Relaxed structures: I-43d Cu15Si4(100) on F-43m ZnTe(100)

2 cells of Cu15Si4(100) on 10 of ZnTe(100), with [01-1] along [02-1]; the film is strained by +0.3% and +0.3% in the plane and −0.2% along its normal. The learned potential PET-MAD placed the film on the substrate, for up to three pairs of terminations. DFT then relaxed up to 6 Å on each side of the interface, with the rest of the substrate held and the rest of the film rigid, and the same atoms of each slab alone.

The interface (150 Cu, 40 Si, 60 Te and 60 Zn atoms), relaxed in r2SCAN+rVV10:
310
Lattice="-4.303 12.909 0 -12.909 -4.303 0 0 0 43.2" pbc="T T F"
Zn -8.609 0.005 7.347
Zn -0.003 0.005 7.347
Zn -12.912 4.308 7.347
Zn -4.306 4.308 7.347
Zn -8.609 8.611 7.347
Te -8.602 -2.429 7.391
Te -12.907 -1.864 7.395
Te -12.905 1.874 7.391
Te -4.299 1.874 7.391
Te -8.604 2.439 7.395
Te -8.602 6.177 7.391
Te -12.907 6.742 7.395
Te -4.301 6.742 7.395
Te -4.299 10.48 7.391
Te -8.604 11.045 7.395
Zn -10.754 -2.151 8.984
Zn -6.453 -2.149 8.986
Zn -15.057 2.152 8.984
Zn -10.756 2.154 8.986
Zn -6.451 2.152 8.984
Zn -2.15 2.154 8.986
Zn -15.059 6.457 8.986
Zn -10.754 6.455 8.984
Zn -6.452 6.457 8.986
Zn -6.451 10.758 8.984
Te -10.744 0 10.521
Te -6.468 0.001 10.522
Te -2.138 0 10.521
Te -15.047 4.303 10.521
Te -10.771 4.304 10.522
Te -6.441 4.303 10.521
Te -2.165 4.304 10.522
Te -15.074 8.607 10.522
Te -10.744 8.606 10.521
Te -6.468 8.607 10.522
Zn -12.909 0 12.046
Zn -8.606 0 12.046
Zn -4.303 0 12.046
Zn 0 0 12.046
Zn -12.909 4.303 12.046
Zn -8.606 4.303 12.046
Zn -4.303 4.303 12.046
Zn -12.909 8.606 12.046
Zn -8.606 8.606 12.046
Zn -4.303 8.606 12.046
Te -12.909 -2.152 13.568
Te -8.606 -2.152 13.568
Te -12.909 2.151 13.568
Te -8.606 2.151 13.568
Te -4.303 2.151 13.568
Te -12.909 6.455 13.568
Te -8.606 6.454 13.568
Te -4.303 6.455 13.568
Te -8.606 10.757 13.568
Te -4.303 10.758 13.568
Zn -10.758 -2.152 15.089
Zn -6.455 -2.152 15.089
Zn -10.758 2.151 15.089
Zn -6.455 2.151 15.089
Zn -2.152 2.151 15.089
Zn -15.06 6.455 15.089
Zn -10.758 6.454 15.089
Zn -6.455 6.455 15.089
Zn -2.151 6.455 15.089
Zn -6.455 10.757 15.089
Te -10.758 0 16.61
Te -6.455 0 16.61
Te -2.152 0 16.61
Te -15.06 4.303 16.61
Te -10.758 4.303 16.61
Te -6.455 4.303 16.61
Te -2.152 4.303 16.61
Te -15.06 8.606 16.61
Te -10.758 8.606 16.61
Te -6.455 8.606 16.61
Zn -12.909 0 18.132
Zn -8.606 0 18.132
Zn -4.303 0 18.132
Zn 0 0 18.132
Zn -12.909 4.303 18.132
Zn -8.606 4.303 18.132
Zn -4.303 4.303 18.132
Zn -12.909 8.606 18.132
Zn -8.606 8.606 18.132
Zn -4.303 8.606 18.132
Te -8.586 -2.152 19.632
Te -12.879 -2.147 19.629
Te -4.212 2.121 19.606
Te -8.654 2.154 19.618
Te -8.72 6.443 19.59
Te -4.28 6.486 19.632
Te -4.346 10.754 19.638
Te -12.844 2.166 19.695
Te -12.959 6.428 19.721
Te -8.529 10.761 19.676
Zn -6.426 2.089 20.971
Zn -6.557 6.55 20.997
Zn -10.723 -2.096 21.145
Zn -6.403 -2.069 21.11
Zn -2.089 2.07 21.193
Zn -15.003 2.301 21.177
Zn -10.796 6.313 21.246
Zn -15.156 6.373 21.196
Zn -10.716 2.192 21.285
Zn -6.396 10.665 21.289
Te -6.154 4.332 22.296
Te -2.031 4.33 22.55
Te -6.814 0.072 22.566
Te -10.693 8.615 22.567
Te -15.256 8.682 22.718
Te -1.901 -0.064 22.797
Te -15.489 4.301 22.813
Te -6.727 8.48 22.779
Te -10.702 -0.065 22.922
Te -10.503 4.25 22.896
Zn -4.382 0.489 23.295
Zn -4.744 7.117 23.881
Zn -7.963 3.99 24.044
Zn -12.988 8.445 24.003
Zn -12.41 -2.142 24.119
Cu -9.698 -2.125 24.269
Cu -12.947 0.35 24.287
Cu -8.679 8.9 24.465
Cu -5.067 4.584 24.567
Cu -2.861 5.65 24.818
Cu -1.996 3.126 24.89
Cu -10.649 7.413 24.931
Cu -11.591 10.281 24.932
Si -4.284 2.229 25.03
Si -13.612 2.524 25.067
Si -12.812 6.306 25.104
Si -9.297 11.124 25.149
Cu -6.086 0.418 25.199
Cu -11.873 4.164 25.192
Cu -14.544 4.719 25.244
Cu -3.413 -0.029 25.495
Cu -0.915 0.591 25.454
Cu -8.575 -0.22 25.671
Cu -8.938 2.362 25.712
Cu -9.458 4.912 25.664
Cu -4.574 11.051 25.723
Cu -11.489 1.747 25.85
Cu -6.604 7.931 25.823
Cu -4.286 8.555 25.846
Cu -7.102 10.397 25.805
Cu -10.964 -0.678 25.929
Cu -6.46 2.888 25.851
Cu -14.937 7.228 25.852
Cu -11.45 -3.317 26.099
Cu -7.102 5.347 26.053
Si -4.796 6.191 26.367
Si -8.79 7.161 26.394
Si -9.134 -2.506 26.494
Si -13.153 -1.464 26.493
Cu -3.747 3.933 26.55
Cu -12.428 8.202 26.506
Cu -14.123 0.738 26.553
Cu -9.971 9.326 26.584
Cu -2.45 7.176 26.808
Cu -6.696 -1.337 26.91
Cu -2.532 1.806 26.908
Cu -11.152 6.069 26.932
Cu -4.95 1.444 27.242
Si -7.376 1.077 27.253
Cu -12.947 3.178 27.302
Si -10.533 3.544 27.278
Si -15.909 5.45 27.286
Cu -13.541 5.805 27.336
Si -6.184 12.202 27.267
Cu -4.287 -1.267 27.411
Cu -9.879 1.187 27.608
Cu -5.571 9.858 27.637
Cu -8.015 3.364 27.744
Cu -16.574 7.747 27.68
Cu -7.912 8.975 27.898
Cu -12.207 0.315 27.976
Cu -5.687 4.425 27.976
Cu -6.764 6.743 28.031
Cu -14.279 8.669 27.996
Cu -11.077 -1.929 28.075
Cu -8.718 -0.889 28.244
Cu -0.513 1.241 28.221
Cu -9.077 5.54 28.192
Cu -4.391 7.727 28.264
Cu -3.491 5.426 28.43
Cu -12.074 9.702 28.406
Cu -1.489 3.557 28.467
Cu -10.023 7.83 28.477
Si -14.124 1.767 28.841
Si -3.774 2.899 28.837
Cu -5.998 -0.058 28.924
Cu -3.271 0.433 28.903
Cu -14.625 4.215 28.901
Cu -11.878 4.719 28.928
Si -12.334 7.206 28.86
Si -9.842 10.352 28.89
Cu -6.236 2.36 29.242
Cu -11.59 2.302 29.258
Cu -14.869 6.649 29.288
Cu -7.256 10.901 29.308
Cu -8.368 1.148 29.588
Cu -9.538 3.583 29.622
Cu -4.073 9.747 29.599
Cu -5.201 12.166 29.6
Si -10.554 -0.001 29.686
Si -7.312 4.686 29.688
Si -6.27 8.601 29.672
Si -15.914 8.987 29.701
Cu -9.737 -2.227 30.104
Cu -12.441 -1.711 30.104
Cu -5.434 6.378 30.104
Cu -8.138 6.895 30.104
Cu -7.277 -1.605 30.342
Cu -1.993 1.969 30.342
Cu -10.599 6.272 30.342
Cu -2.974 7.001 30.342
Cu -2.483 4.485 30.463
Cu -11.089 8.788 30.463
Cu -12.876 0.673 30.584
Cu -4.999 3.995 30.584
Cu -13.605 8.298 30.584
Cu -8.573 9.279 30.584
Cu -4.893 -1.17 30.822
Cu -4.376 1.535 30.822
Cu -13.499 3.133 30.822
Cu -12.982 5.837 30.822
Si -2.682 -0.337 31.202
Si -6.59 0.702 31.203
Si -11.288 3.966 31.202
Si -15.196 5.005 31.203
Cu -10.153 1.765 31.299
Cu -7.725 2.901 31.3
Cu -16.331 7.204 31.3
Cu -5.85 10.371 31.299
Cu -8.899 -0.306 31.641
Cu -0.369 0.672 31.642
Cu -8.975 4.975 31.642
Cu -4.596 8.3 31.641
Cu -10.864 -3.346 31.973
Cu -11.314 -0.591 31.972
Cu -6.561 5.26 31.973
Cu -7.011 8.015 31.972
Si -13.829 -1.08 32.06
Si -4.047 5.747 32.059
Si -9.526 7.526 32.06
Si -12.653 10.05 32.059
Cu -14.498 1.171 32.535
Cu -3.377 3.492 32.531
Cu -11.983 7.795 32.531
Cu -10.195 9.777 32.535
Cu -12.169 2.127 32.646
Cu -5.706 2.538 32.647
Cu -14.312 6.841 32.647
Cu -7.866 10.733 32.646
Cu -4.634 0.181 32.809
Cu -13.24 4.484 32.809
Cu -6.892 -0.933 32.901
Cu -2.376 1.294 32.903
Cu -10.982 5.597 32.903
Cu -2.589 7.673 32.901
Cu -7.808 1.399 33.266
Cu -10.063 3.265 33.264
Cu -3.505 10.005 33.266
Cu -5.76 11.871 33.264
Cu -12.431 -2.269 33.557
Cu -9.743 -1.669 33.554
Si -10.144 0.76 33.622
Si -7.732 3.909 33.62
Cu -8.128 6.337 33.557
Cu -5.44 6.937 33.554
Si -16.338 8.212 33.62
Si -5.841 9.366 33.622
Cu -12.677 0.1 33.947
Cu -5.194 4.567 33.945
Cu -8.374 8.706 33.947
Cu -13.8 8.87 33.945
Si -4.174 2.138 34.489
Si -13.698 2.524 34.487
Si -12.78 6.441 34.489
Si -9.395 11.13 34.487
Cu -1.936 3.003 34.55
Cu -3.022 5.972 34.559
Cu -10.542 7.306 34.55
Cu -11.628 10.275 34.559
Cu -3.317 -0.086 34.827
Cu -5.951 0.443 34.828
Cu -11.923 4.217 34.827
Cu -14.557 4.746 34.828
Cu -8.375 -0.231 35.054
Cu -0.896 0.597 35.051
Cu -9.501 4.9 35.051
Cu -4.072 8.375 35.054
Cu -11.476 1.862 35.188
Cu -8.937 2.333 35.2
Cu -6.4 2.802 35.181
Cu -15.006 7.105 35.181
Cu -7.173 10.468 35.188
Cu -4.634 10.939 35.2
Cu -11.333 -3.277 35.547
Cu -10.847 -0.668 35.545
Cu -7.03 5.328 35.547
Cu -6.544 7.938 35.545
Cu -3.783 4.079 35.845
Cu -12.389 8.382 35.845
Si -9.205 -2.377 35.899
Si -12.973 -1.565 35.906
Cu -14.088 0.586 35.851
Si -4.902 6.229 35.899
Si -8.67 7.041 35.906
Cu -9.785 9.192 35.851

The strained slab of I-43d Cu15Si4(100) alone (150 Cu and 40 Si atoms), relaxed in r2SCAN+rVV10:
190
Lattice="-4.303 12.909 0 -12.909 -4.303 0 0 0 25.6" pbc="T T F"
Cu -12.958 0.265 7.24
Cu -4.911 4.397 7.239
Cu -13.507 8.704 7.24
Cu -8.641 8.87 7.24
Si -4.29 2.141 7.44
Si -13.588 2.522 7.438
Cu -2.131 3.215 7.409
Cu -2.837 5.759 7.409
Si -12.888 6.446 7.441
Cu -10.743 7.552 7.406
Cu -11.454 10.102 7.414
Si -9.277 11.126 7.436
Cu -3.377 -0.022 7.783
Cu -5.895 0.377 7.788
Cu -11.985 4.278 7.783
Cu -14.497 4.689 7.787
Cu -8.536 -0.161 8.165
Cu -0.717 0.509 8.168
Cu -11.395 1.825 8.229
Cu -8.938 2.316 8.155
Cu -6.486 2.839 8.222
Cu -9.31 4.797 8.174
Cu -15.083 7.146 8.227
Cu -4.244 8.461 8.168
Cu -7.081 10.434 8.224
Cu -4.628 10.939 8.153
Cu -11.292 -3.287 8.4
Cu -10.879 -0.649 8.408
Cu -6.984 5.323 8.399
Cu -6.577 7.951 8.41
Si -9.101 -2.431 8.804
Si -13.081 -1.513 8.795
Si -4.79 6.177 8.796
Si -8.782 7.09 8.79
Cu -14.242 0.821 9.169
Cu -3.632 3.845 9.171
Cu -12.239 8.15 9.177
Cu -9.941 9.426 9.159
Cu -2.509 1.694 9.337
Cu -11.107 6 9.321
Cu -2.459 7.274 9.342
Cu -6.754 -1.331 9.363
Si -7.342 1.113 9.712
Si -10.536 3.55 9.707
Si -15.943 5.419 9.709
Si -6.229 12.159 9.71
Cu -4.339 -1.202 9.757
Cu -4.927 1.567 9.758
Cu -12.952 3.104 9.758
Cu -13.526 5.869 9.759
Cu -9.894 1.237 10.107
Cu -7.985 3.431 10.099
Cu -16.589 7.734 10.103
Cu -5.587 9.846 10.104
Cu -12.217 0.29 10.409
Cu -5.66 4.375 10.406
Cu -14.268 8.676 10.407
Cu -7.914 8.898 10.405
Cu -11.093 -1.973 10.499
Cu -6.792 6.632 10.501
Cu -8.791 -0.868 10.672
Cu -0.488 1.231 10.674
Cu -9.098 5.534 10.675
Cu -4.488 7.737 10.669
Cu -1.454 3.494 10.891
Cu -3.514 5.476 10.894
Cu -10.061 7.798 10.889
Cu -12.124 9.779 10.898
Cu -5.983 -0.044 11.367
Cu -3.278 0.414 11.361
Si -14.139 1.782 11.361
Si -3.737 2.884 11.361
Cu -14.594 4.255 11.362
Cu -11.879 4.721 11.357
Si -12.342 7.187 11.363
Si -9.835 10.387 11.358
Cu -11.606 2.299 11.717
Cu -6.274 2.373 11.717
Cu -14.878 6.673 11.718
Cu -7.301 10.903 11.717
Cu -8.361 1.12 12.047
Cu -9.513 3.542 12.046
Cu -4.058 9.724 12.046
Cu -5.21 12.149 12.047
Si -10.572 -0.004 12.14
Si -7.305 4.67 12.138
Si -6.269 8.602 12.138
Si -15.911 8.973 12.14
Cu -9.736 -2.228 12.555
Cu -12.441 -1.711 12.555
Cu -5.433 6.378 12.555
Cu -8.138 6.895 12.555
Cu -7.277 -1.605 12.793
Cu -1.993 1.969 12.793
Cu -10.598 6.272 12.793
Cu -2.974 7.001 12.793
Cu -2.483 4.485 12.914
Cu -11.089 8.788 12.914
Cu -12.876 0.672 13.035
Cu -4.999 3.995 13.035
Cu -13.605 8.298 13.035
Cu -8.573 9.278 13.035
Cu -4.893 -1.171 13.272
Cu -4.376 1.534 13.273
Cu -13.499 3.132 13.272
Cu -12.982 5.837 13.273
Si -2.681 -0.337 13.652
Si -6.589 0.702 13.654
Si -11.287 3.966 13.652
Si -15.195 5.005 13.654
Cu -10.153 1.764 13.75
Cu -7.724 2.901 13.751
Cu -16.33 7.204 13.751
Cu -5.85 10.37 13.75
Cu -8.898 -0.306 14.092
Cu -0.369 0.671 14.092
Cu -8.975 4.974 14.092
Cu -4.595 8.3 14.092
Cu -10.863 -3.346 14.424
Cu -11.313 -0.591 14.423
Cu -6.56 5.26 14.424
Cu -7.01 8.015 14.423
Si -13.829 -1.08 14.511
Si -4.047 5.746 14.51
Si -9.526 7.526 14.511
Si -12.653 10.049 14.51
Cu -14.498 1.171 14.986
Cu -3.377 3.492 14.982
Cu -11.983 7.794 14.982
Cu -10.195 9.777 14.986
Cu -12.169 2.127 15.097
Cu -5.706 2.538 15.098
Cu -14.311 6.841 15.098
Cu -7.866 10.733 15.097
Cu -4.634 0.181 15.259
Cu -13.24 4.484 15.259
Cu -6.892 -0.933 15.352
Cu -2.376 1.294 15.354
Cu -10.982 5.597 15.354
Cu -2.589 7.673 15.352
Cu -7.808 1.399 15.717
Cu -10.063 3.265 15.715
Cu -3.505 10.005 15.717
Cu -5.76 11.871 15.715
Cu -12.431 -2.269 16.008
Cu -9.743 -1.669 16.005
Cu -8.128 6.337 16.008
Cu -5.44 6.937 16.005
Si -10.144 0.76 16.073
Si -7.732 3.909 16.071
Si -16.338 8.212 16.071
Si -5.841 9.366 16.073
Cu -12.677 0.1 16.398
Cu -5.194 4.566 16.396
Cu -8.374 8.706 16.398
Cu -13.8 8.869 16.396
Si -4.174 2.138 16.94
Si -13.697 2.524 16.938
Si -12.78 6.441 16.94
Si -9.394 11.13 16.938
Cu -1.936 3.003 17.001
Cu -3.022 5.971 17.01
Cu -10.542 7.306 17.001
Cu -11.628 10.274 17.01
Cu -3.317 -0.086 17.278
Cu -5.951 0.443 17.279
Cu -11.923 4.217 17.278
Cu -14.557 4.746 17.279
Cu -8.375 -0.231 17.504
Cu -0.895 0.596 17.502
Cu -9.501 4.899 17.502
Cu -4.072 8.375 17.504
Cu -11.476 1.862 17.638
Cu -6.4 2.801 17.632
Cu -15.006 7.104 17.632
Cu -7.173 10.468 17.638
Cu -8.937 2.333 17.651
Cu -4.634 10.939 17.651
Cu -11.333 -3.278 17.998
Cu -10.846 -0.669 17.996
Cu -7.03 5.328 17.998
Cu -6.543 7.937 17.996
Si -9.205 -2.377 18.35
Cu -14.088 0.586 18.302
Cu -3.783 4.079 18.296
Si -4.902 6.229 18.35
Cu -12.389 8.382 18.296
Cu -9.785 9.192 18.302
Si -12.972 -1.565 18.357
Si -8.669 7.041 18.357

The interface (150 Cu, 40 Si, 60 Te and 60 Zn atoms), relaxed in r2SCAN+rVV10:
310
Lattice="-4.303 12.909 0 -12.909 -4.303 0 0 0 43.2" pbc="T T F"
Zn -8.609 0.005 7.338
Zn -0.003 0.005 7.338
Zn -12.912 4.308 7.338
Zn -4.306 4.308 7.338
Zn -8.609 8.611 7.338
Te -8.602 -2.429 7.382
Te -12.907 -1.864 7.386
Te -12.905 1.874 7.382
Te -4.299 1.874 7.382
Te -8.604 2.439 7.386
Te -8.602 6.177 7.382
Te -12.907 6.742 7.386
Te -4.301 6.742 7.386
Te -4.299 10.48 7.382
Te -8.604 11.045 7.386
Zn -10.754 -2.151 8.975
Zn -6.453 -2.149 8.977
Zn -15.057 2.152 8.975
Zn -10.756 2.154 8.977
Zn -6.451 2.152 8.975
Zn -2.15 2.154 8.977
Zn -15.059 6.457 8.977
Zn -10.754 6.455 8.975
Zn -6.452 6.457 8.977
Zn -6.451 10.758 8.975
Te -10.744 0 10.512
Te -6.468 0.001 10.512
Te -2.138 0 10.512
Te -15.047 4.303 10.512
Te -10.771 4.304 10.512
Te -6.441 4.303 10.512
Te -2.165 4.304 10.512
Te -15.074 8.607 10.512
Te -10.744 8.606 10.512
Te -6.468 8.607 10.512
Zn -12.909 0 12.037
Zn -8.606 0 12.037
Zn -4.303 0 12.037
Zn 0 0 12.037
Zn -12.909 4.303 12.037
Zn -8.606 4.303 12.037
Zn -4.303 4.303 12.037
Zn -12.909 8.606 12.037
Zn -8.606 8.606 12.037
Zn -4.303 8.606 12.037
Te -12.909 -2.152 13.558
Te -8.606 -2.152 13.558
Te -12.909 2.151 13.558
Te -8.606 2.151 13.558
Te -4.303 2.151 13.558
Te -12.909 6.455 13.558
Te -8.606 6.454 13.558
Te -4.303 6.455 13.558
Te -8.606 10.757 13.558
Te -4.303 10.758 13.558
Zn -10.758 -2.152 15.08
Zn -6.455 -2.152 15.08
Zn -10.758 2.151 15.08
Zn -6.455 2.151 15.08
Zn -2.152 2.151 15.08
Zn -15.06 6.455 15.08
Zn -10.758 6.454 15.08
Zn -6.455 6.455 15.08
Zn -2.151 6.455 15.08
Zn -6.455 10.757 15.08
Te -10.758 0 16.601
Te -6.455 0 16.601
Te -2.152 0 16.601
Te -15.06 4.303 16.601
Te -10.758 4.303 16.601
Te -6.455 4.303 16.601
Te -2.152 4.303 16.601
Te -15.06 8.606 16.601
Te -10.758 8.606 16.601
Te -6.455 8.606 16.601
Zn -12.909 0 18.122
Zn -8.606 0 18.122
Zn -4.303 0 18.122
Zn 0 0 18.122
Zn -12.909 4.303 18.122
Zn -8.606 4.303 18.122
Zn -4.303 4.303 18.122
Zn -12.909 8.606 18.122
Zn -8.606 8.606 18.122
Zn -4.303 8.606 18.122
Te -8.708 -2.158 19.636
Te -12.872 -2.145 19.624
Te -8.529 2.163 19.632
Te -8.629 6.42 19.61
Te -4.236 6.455 19.581
Te -8.733 10.79 19.576
Te -4.218 10.753 19.596
Te -12.841 2.18 19.711
Te -4.417 2.15 19.652
Te -13.03 6.442 19.703
Zn -6.48 10.821 20.86
Zn -2.192 2.078 20.98
Zn -6.387 6.276 21.039
Zn -6.573 -2.015 21.141
Zn -10.832 6.319 21.109
Zn -10.589 2.214 21.215
Zn -15.079 2.301 21.194
Zn -10.808 -2.213 21.295
Zn -6.513 2.327 21.363
Zn -15.135 6.553 21.392
Te -6.764 8.585 22.192
Te -1.808 -0.069 22.438
Te -2.232 4.237 22.521
Te -10.918 8.62 22.459
Te -10.416 -0.028 22.719
Zn -12.854 1.209 22.702
Te -10.238 4.349 22.747
Te -6.722 0.082 22.787
Te -15.313 4.353 22.846
Te -5.981 4.441 22.885
Te -15.346 8.68 23.039
Zn -4.219 -0.472 23.169
Zn -8.057 5.852 23.737
Zn -4.948 8.933 23.928
Zn -12.939 8.351 24.155
Cu -7.799 8.36 24.475
Cu -12.06 -0.224 24.626
Cu -1.38 2.935 24.734
Cu -9.977 7.242 24.718
Cu -2.299 5.471 24.846
Cu -10.793 9.773 24.794
Si -12.908 2.206 24.901
Si -8.558 10.715 24.928
Si -3.499 1.758 24.991
Si -12.137 6.07 24.95
Cu -2.458 -0.438 25.062
Cu -11.217 3.899 25.139
Cu -13.851 4.415 25.09
Cu -5.178 0.107 25.331
Cu -12.842 -4.149 25.407
Cu -7.654 -0.553 25.37
Cu -3.385 7.98 25.462
Cu -8.131 1.938 25.605
Cu -3.892 10.518 25.586
Cu -10.661 1.476 25.688
Cu -5.61 2.599 25.742
Cu -8.591 4.414 25.7
Cu -6.256 5.011 25.688
Cu -6.389 10.04 25.745
Cu -14.241 6.859 25.788
Cu -14.822 9.333 25.771
Cu -10.018 -1.007 25.86
Cu -5.75 7.597 25.927
Si -8.322 -2.766 26.257
Si -12.374 -1.834 26.276
Si -4.089 5.793 26.326
Si -8.053 6.758 26.264
Cu -3.106 3.571 26.379
Cu -11.686 7.885 26.404
Cu -9.116 9.002 26.448
Cu -13.491 0.436 26.451
Cu -1.757 1.423 26.665
Cu -10.408 5.772 26.717
Cu -5.993 -1.752 26.776
Cu -14.593 2.602 26.774
Si -15.229 5.042 27.142
Cu -7.883 11.523 27.11
Si -5.436 11.864 27.086
Si -6.636 0.753 27.163
Cu -12.195 2.794 27.153
Si -9.803 3.172 27.169
Cu -12.796 5.391 27.175
Cu -4.187 1.242 27.281
Cu -9.139 0.844 27.497
Cu -7.237 3.129 27.505
Cu -15.878 7.388 27.504
Cu -4.832 9.556 27.617
Cu -11.474 -0.016 27.765
Cu -13.564 8.377 27.845
Cu -10.407 -2.303 27.899
Cu -4.935 4.015 27.856
Cu -6.105 6.216 27.892
Cu -7.162 8.525 27.857
Cu -12.707 -3.422 28.071
Cu -8.026 -1.24 28.081
Cu -8.454 5.204 28.139
Cu -3.751 7.386 28.075
Cu -13.604 -1.119 28.312
Cu -2.737 5.075 28.276
Cu -9.346 7.499 28.31
Cu -11.35 9.376 28.285
Cu -2.478 0.112 28.749
Si -13.387 1.421 28.719
Si -2.976 2.589 28.742
Si -11.633 6.85 28.702
Si -9.067 10.041 28.699
Cu -5.252 -0.408 28.785
Cu -13.862 3.899 28.799
Cu -11.127 4.387 28.771
Cu -10.864 1.95 29.114
Cu -14.139 6.331 29.117
Cu -6.607 10.589 29.098
Cu -5.575 2.018 29.17
Si -9.855 -0.359 29.538
Cu -7.639 0.748 29.462
Cu -8.765 3.175 29.464
Si -15.204 8.614 29.55
Cu -3.289 9.356 29.48
Cu -4.481 11.795 29.462
Si -6.584 4.326 29.558
Si -5.529 8.246 29.56
Cu -9.026 -2.576 29.944
Cu -4.713 6.023 29.937
Cu -11.692 -2.076 29.987
Cu -7.385 6.545 29.985
Cu -6.538 -1.956 30.2
Cu -1.254 1.617 30.2
Cu -9.86 5.92 30.2
Cu -2.235 6.65 30.2
Cu -1.744 4.133 30.322
Cu -10.35 8.437 30.322
Cu -12.137 0.321 30.442
Cu -4.26 3.643 30.442
Cu -12.866 7.946 30.442
Cu -7.834 8.927 30.442
Cu -3.637 1.183 30.68
Cu -12.76 2.781 30.68
Cu -12.243 5.486 30.68
Cu -8.457 11.387 30.68
Si -5.868 0.325 31.09
Cu -9.428 1.41 31.147
Si -10.561 3.62 31.053
Si -14.474 4.628 31.09
Cu -5.125 10.016 31.147
Si -6.258 12.226 31.053
Cu -7.005 2.555 31.162
Cu -15.611 6.858 31.162
Cu -12.536 -3.948 31.511
Cu -8.162 -0.649 31.492
Cu -8.233 4.658 31.511
Cu -3.858 7.957 31.492
Cu -5.824 4.937 31.827
Cu -14.43 9.24 31.827
Si -13.11 -1.415 31.927
Cu -10.586 -0.937 31.861
Si -3.332 5.384 31.87
Si -8.807 7.191 31.927
Cu -6.284 7.669 31.861
Si -11.938 9.687 31.87
Cu -13.688 0.933 32.265
Cu -9.385 9.539 32.265
Cu -2.658 3.158 32.409
Cu -11.264 7.461 32.409
Cu -11.402 1.813 32.541
Cu -4.985 2.188 32.494
Cu -13.591 6.491 32.494
Cu -7.099 10.419 32.541
Cu -4.002 -0.178 32.701
Cu -1.693 0.953 32.734
Cu -12.608 4.125 32.701
Cu -10.299 5.256 32.734
Cu -6.259 -1.304 32.894
Cu -14.865 2.999 32.894
Cu -7.082 1.066 33.143
Cu -9.299 2.954 33.07
Cu -15.688 5.369 33.143
Cu -4.996 11.56 33.07
Cu -11.671 -2.577 33.431
Cu -8.915 -1.997 33.426
Cu -7.368 6.029 33.431
Cu -4.612 6.609 33.426
Si -9.41 0.431 33.459
Si -6.987 3.595 33.48
Si -15.592 7.897 33.48
Si -5.107 9.037 33.459
Cu -12.05 -0.215 33.821
Cu -4.565 4.199 33.834
Cu -7.747 8.391 33.821
Cu -13.171 8.502 33.834
Cu -2.318 5.148 34.081
Cu -10.924 9.451 34.081
Si -3.503 1.767 34.357
Si -12.983 2.14 34.385
Si -12.109 6.07 34.357
Si -8.68 10.746 34.385
Cu -1.281 2.598 34.466
Cu -9.887 6.901 34.466
Cu -2.558 -0.443 34.65
Cu -11.164 3.86 34.65
Cu -5.225 0.053 34.819
Cu -13.831 4.356 34.819
Cu -0.153 0.279 34.893
Cu -8.759 4.582 34.893
Cu -7.738 -0.385 35.04
Cu -10.732 1.501 35.044
Cu -3.435 8.221 35.04
Cu -6.429 10.107 35.044
Cu -8.254 2.091 35.058
Cu -5.728 2.409 35.059
Cu -14.334 6.712 35.059
Cu -3.95 10.697 35.058
Cu -10.165 -1.034 35.325
Cu -5.862 7.571 35.325
Cu -6.277 5.022 35.45
Cu -14.883 9.325 35.45
Si -8.404 -2.666 35.729
Si -4.101 5.94 35.729
Si -12.274 -1.907 35.775
Cu -13.441 0.199 35.784
Cu -3.174 3.694 35.775
Si -7.971 6.699 35.775
Cu -11.78 7.997 35.775
Cu -9.138 8.805 35.784
Cu -6.165 -2.001 35.926
Cu -14.771 2.302 35.926
